Relaxed structures from a DFT study of the gas-phase reaction MoO2Br2 + cyclo[NHSiH2NHSiH2] → MoO2(NHSiH2NHSiH2Br)Br; second reactant: a molecular model of a silazane ring of two Si, surface modeled: silicon nitride

They can include metastable forms and fragments. Learned potentials proposed many of the starting structures.

A free molecule (2 Br, 6 H, 1 Mo, 2 N, 2 O and 2 Si atoms, singlet), relaxed in ωB97X-D3(BJ):
15
pbc="F F F"
Mo 1.285 1.125 -0.8
Br -0.109 3.116 -0.686
N 0.626 -0.41 -1.799
H 1.065 -0.743 -2.645
Si -0.699 -1.113 -0.958
H -1.935 -1.161 -1.772
H -0.404 -2.442 -0.376
N -0.813 0.082 0.308
H -1.554 0.766 0.197
Si -0.383 -0.231 1.964
H -0.032 1.017 2.66
H 0.638 -1.288 1.995
Br -2.179 -1.039 3.002
O 2.544 1.597 -1.777
O 1.952 0.725 0.688
